Relaxed crystal structures

Ag2Br3 (R-3c), relaxed in r2SCAN:
{"group": "R-3c", "cell": {"a": 6.932, "c": 19.097}, "sites": [["Ag", "12c", 0, 0, 0.1601], ["Br", "18e", 0.3222, 0, 0.25]]}

Ag2Zn3 (C2/m), relaxed in r2SCAN:
{"group": "C2/m", "cell": {"a": 9.783, "b": 3.072, "c": 6.998, "beta": 133.62}, "sites": [["Ag", "4i", 0.1938, 0, 0.7811], ["Zn", "2a", 0, 0, 0], ["Zn", "4i", 0.3999, 0, 0.6154]]}

Ag2Cd3 (C2/m), relaxed in r2SCAN:
{"group": "C2/m", "cell": {"a": 9.18, "b": 4.32, "c": 6.448, "beta": 131.55}, "sites": [["Ag", "4i", 0.4026, 0, 0.2022], ["Cd", "2a", 0, 0, 0], ["Cd", "4i", 0.2006, 0, 0.6098]]}

Cd (P63/mmc), relaxed in PBEsol:
{"group": "P6_3/mmc", "cell": {"a": 2.967, "c": 5.483}, "sites": [["Cd", "2c", "1/3", "2/3", 0.25]]}

Ag2Al3 (Immm), relaxed in r2SCAN:
{"group": "Immm", "cell": {"a": 3.031, "b": 3.892, "c": 13.862}, "sites": [["Ag", "4i", 0, 0, 0.1951], ["Al", "2a", 0, 0, 0], ["Al", "4i", 0, 0, 0.4]]}
